Relaxed crystal structures

Ti2RuO7 (P63/mmc), relaxed in r2SCAN+rVV10:
{"group": "P6_3/mmc", "cell": {"a": 5.824, "c": 8.224}, "sites": [["Ti", "4f", "1/3", "2/3", 0.0722], ["Ru", "2b", 0, 0, 0.25], ["O", "2a", 0, 0, 0], ["O", "6g", 0.5, 0, 0], ["O", "6h", 0.1785, 0.357, 0.25]]}

Ti2RuO7 (P21/c), relaxed in r2SCAN+rVV10:
{"group": "P2_1/c", "cell": {"a": 17.209, "b": 4.513, "c": 5.447, "beta": 89.12}, "sites": [["Ti", "4e", 0.0731, -0.0055, 0.8519], ["Ti", "4e", 0.2173, 0.0065, 0.552], ["Ru", "4e", 0.3719, -0.0047, 0.2631], ["O", "4e", 0.0273, 0.7021, 0.6339], ["O", "4e", 0.118, 0.2983, 0.0688], ["O", "4e", 0.1723, 0.7021, 0.3358], ["O", "4e", 0.2628, 0.3014, 0.7718], ["O", "4e", 0.3166, 0.7184, 0.0357], ["O", "4e", 0.4014, 0.2703, 0.4964], ["O", "4e", 0.4476, 0.7574, 0.2694]]}

Ti2RuO7 (P21/c), relaxed in r2SCAN+rVV10:
{"group": "P2_1/n", "cell": {"a": 16.907, "b": 4.701, "c": 5.361, "beta": 89}, "sites": [["Ti", "4e", 0.2513, 0.2928, 0.5016], ["Ru", "4e", 0.0991, 0.2945, 0.2072], ["Ti", "4e", 0.8986, 0.2007, 0.2993], ["O", "4e", 0.2073, 0.5935, 0.7084], ["O", "4e", 0.791, 0.5408, 0.7959], ["O", "4e", 0.1461, 0.9618, 1.0085], ["O", "4e", 0.8537, 0.9109, 0.5007], ["O", "4e", 0.0701, 0.5671, 0.4214], ["O", "4e", 0.9259, 0.5442, 0.0747], ["O", "4e", 0.0023, 0.1043, 0.2473]]}

Ti2RuO7 (Cmc21), relaxed in r2SCAN+rVV10:
{"group": "Cmc2_1", "cell": {"a": 2.927, "b": 32.734, "c": 4.549}, "sites": [["Ti", "4a", 0, 0.2141, 0], ["Ti", "4a", 0, 0.3556, 0.003], ["Ru", "4a", 0, 0.0659, 0.0124], ["O", "4a", 0, 0.2586, 0.684], ["O", "4a", 0, 0.3123, 0.2787], ["O", "4a", 0, 0.1703, 0.2746], ["O", "4a", 0, 0.1165, 0.6714], ["O", "4a", 0, 0.4004, 0.6614], ["O", "4a", 0, 0.4494, 0.2632], ["O", "4a", 0, 0.0282, 0.2541]]}

RuO3 (Cmc21), relaxed in r2SCAN+rVV10:
{"group": "Cmc2_1", "cell": {"a": 2.858, "b": 14.549, "c": 4.455}, "sites": [["Ru", "4a", 0, 0.1501, 0.0124], ["O", "4a", 0, 0.0625, 0.2474], ["O", "4a", 0, 0.379, 0.2443], ["O", "4a", 0, 0.2728, 0.6587]]}

RuO3 (R-3c), relaxed in r2SCAN+rVV10:
{"group": "R-3c", "cell": {"a": 4.808, "c": 12.823}, "sites": [["Ru", "6b", 0, 0, 0], ["O", "18e", 0.6412, 0, 0.25]]}

Ti2RuO7 (P21/c), relaxed in r2SCAN+rVV10:
{"group": "P2_1/c", "cell": {"a": 34.759, "b": 4.508, "c": 5.482, "beta": 93.09}, "sites": [["Ti", "4e", 0.0354, -0.0007, 0.8381], ["Ti", "4e", 0.106, 0.0011, 0.2108], ["Ti", "4e", 0.1768, -0.0022, 0.8879], ["Ti", "4e", 0.2471, 0.0046, 0.2601], ["Ru", "4e", 0.3202, 0.0005, 0.9582], ["Ru", "4e", 0.397, -0.0015, 0.6723], ["O", "4e", 0.0114, 0.7294, 0.6214], ["O", "4e", 0.0593, 0.2702, 0.6378], ["O", "4e", 0.082, 0.7298, 0.4109], ["O", "4e", 0.13, 0.2712, 0.427], ["O", "4e", 0.1527, 0.7291, 0.6706], ["O", "4e", 0.2004, 0.2689, 0.6864], ["O", "4e", 0.2236, 0.7311, 0.4609], ["O", "4e", 0.2706, 0.2767, 0.474], ["O", "4e", 0.2961, 0.7101, 0.7335], ["O", "4e", 0.3424, 0.3005, 0.1851], ["O", "4e", 0.3689, 0.7111, 0.4341], ["O", "4e", 0.4117, 0.2735, 0.9159], ["O", "4e", 0.4337, 0.7532, 0.7069], ["O", "4e", 0.4928, 0.1176, 0.9723]]}

Ti2RuO7 (Cm), relaxed in r2SCAN+rVV10:
{"group": "Im", "cell": {"a": 4.559, "b": 2.968, "c": 129.782, "beta": 89.92}, "sites": [["Ru", "2a", 0, 0, 0.0185], ["Ru", "2a", 0.5259, 0.5, 0.0377], ["Ru", "2a", 0.0317, 0, 0.0553], ["Ru", "2a", 0.5361, 0.5, 0.0729], ["Ti", "2a", 0.0393, 0, 0.0909], ["Ti", "2a", 0.5388, 0.5, 0.1086], ["Ti", "2a", 0.0383, 0, 0.1263], ["Ti", "2a", 0.5376, 0.5, 0.1439], ["Ti", "2a", 0.0369, 0, 0.1616], ["Ti", "2a", 0.5362, 0.5, 0.1793], ["Ti", "2a", 0.0354, 0, 0.197], ["Ti", "2a", 0.5347, 0.5, 0.2146], ["Ti", "2a", 0.034, 0, 0.2323], ["Ti", "2a", 0.5332, 0.5, 0.25], ["Ti", "2a", 0.0324, 0, 0.2676], ["Ti", "2a", 0.5317, 0.5, 0.2853], ["Ti", "2a", 0.0309, 0, 0.303], ["Ti", "2a", 0.5301, 0.5, 0.3207], ["Ti", "2a", 0.0292, 0, 0.3383], ["Ti", "2a", 0.5281, 0.5, 0.356], ["Ru", "2a", 0.0234, 0, 0.3741], ["Ru", "2a", 0.5176, 0.5, 0.3916], ["Ru", "2a", 0.0104, 0, 0.4092], ["Ru", "2a", 0.4831, 0.5, 0.4284], ["O", "2a", 0.764, 0, 0.0088], ["O", "2a", 0.2436, 0.5, 0.0146], ["O", "2a", 0.8392, 0.5, 0.0269], ["O", "2a", 0.3245, 0, 0.0308], ["O", "2a", 0.734, 0, 0.0448], ["O", "2a", 0.2295, 0.5, 0.0484], ["O", "2a", 0.8327, 0.5, 0.0623], ["O", "2a", 0.3296, 0, 0.0659], ["O", "2a", 0.7376, 0, 0.0801], ["O", "2a", 0.2312, 0.5, 0.0839], ["O", "2a", 0.8401, 0.5, 0.0977], ["O", "2a", 0.342, 0, 0.1017], ["O", "2a", 0.737, 0, 0.1154], ["O", "2a", 0.2365, 0.5, 0.1194], ["O", "2a", 0.8411, 0.5, 0.1331], ["O", "2a", 0.341, 0, 0.1371], ["O", "2a", 0.7349, 0, 0.1508], ["O", "2a", 0.2347, 0.5, 0.1547], ["O", "2a", 0.8397, 0.5, 0.1685], ["O", "2a", 0.3395, 0, 0.1724], ["O", "2a", 0.7332, 0, 0.1861], ["O", "2a", 0.233, 0.5, 0.1901], ["O", "2a", 0.8381, 0.5, 0.2038], ["O", "2a", 0.338, 0, 0.2078], ["O", "2a", 0.7317, 0, 0.2215], ["O", "2a", 0.2315, 0.5, 0.2254], ["O", "2a", 0.8366, 0.5, 0.2392], ["O", "2a", 0.3365, 0, 0.2431], ["O", "2a", 0.7302, 0, 0.2568], ["O", "2a", 0.2301, 0.5, 0.2608], ["O", "2a", 0.8352, 0.5, 0.2745], ["O", "2a", 0.335, 0, 0.2785], ["O", "2a", 0.7289, 0, 0.2922], ["O", "2a", 0.2287, 0.5, 0.2961], ["O", "2a", 0.8337, 0.5, 0.3099], ["O", "2a", 0.3335, 0, 0.3138], ["O", "2a", 0.7277, 0, 0.3275], ["O", "2a", 0.2279, 0.5, 0.3315], ["O", "2a", 0.8318, 0.5, 0.3452], ["O", "2a", 0.3295, 0, 0.3492], ["O", "2a", 0.7195, 0, 0.363], ["O", "2a", 0.2255, 0.5, 0.3669], ["O", "2a", 0.8164, 0.5, 0.381], ["O", "2a", 0.3192, 0, 0.3846], ["O", "2a", 0.7149, 0, 0.3986], ["O", "2a", 0.2192, 0.5, 0.4021], ["O", "2a", 0.8084, 0.5, 0.4161], ["O", "2a", 0.3227, 0, 0.42], ["O", "2a", 0.7266, 0, 0.4323], ["O", "2a", 0.2469, 0.5, 0.4382], ["O", "2a", 0.6298, 0, 0.4536], ["O", "2a", 0.887, 0, 0.4558], ["O", "2a", 0.272, 0.5, 0.4734], ["O", "2a", 0.5367, 0.5, 0.4735], ["O", "2a", 0.6379, 0, 0.4933], ["O", "2a", 0.8948, 0, 0.4911]]}

Ti2RuO7 (P42/mnm), relaxed in r2SCAN+rVV10:
{"group": "P4_2/mnm", "cell": {"a": 4.559, "c": 21.445}, "sites": [["Ti", "4e", 0, 0, 0.152], ["Ti", "4e", 0, 0, 0.2901], ["Ru", "4e", 0, 0, 0.4318], ["O", "4f", 0.3118, 0.3118, 0], ["O", "8j", 0.2951, 0.2951, 0.1468], ["O", "8j", 0.3043, 0.3043, 0.2835], ["O", "8j", 0.2668, 0.2668, 0.4171]]}

Ti2RuO7 (P21/c), relaxed in r2SCAN+rVV10:
{"group": "P2_1/c", "cell": {"a": 33.822, "b": 4.622, "c": 5.376, "beta": 92.15}, "sites": [["Ti", "4e", 0.0361, -0.0002, 0.3299], ["Ti", "4e", 0.1084, 0.4997, 0.2034], ["Ti", "4e", 0.1805, -0.0006, 0.3652], ["Ti", "4e", 0.2535, 0.5034, 0.2032], ["Ru", "4e", 0.3297, 0.508, 0.5201], ["Ru", "4e", 0.4292, 0.0131, 0.9861], ["O", "4e", 0.0115, 0.2273, 0.6189], ["O", "4e", 0.0607, 0.726, 0.1314], ["O", "4e", 0.0837, 0.2267, 0.4023], ["O", "4e", 0.1327, 0.7281, 0.915], ["O", "4e", 0.1561, 0.2302, 0.6504], ["O", "4e", 0.2042, 0.7163, 0.1724], ["O", "4e", 0.2304, 0.2042, 0.4213], ["O", "4e", 0.2752, 0.6878, 0.5011], ["O", "4e", 0.3056, 0.1896, 0.7155], ["O", "4e", 0.3449, 0.6972, 0.8094], ["O", "4e", 0.3783, 0.1788, 0.0003], ["O", "4e", 0.4196, 0.6932, 0.1934], ["O", "4e", 0.4462, 0.1808, 0.2957], ["O", "4e", 0.4885, 0.6098, 0.4822]]}
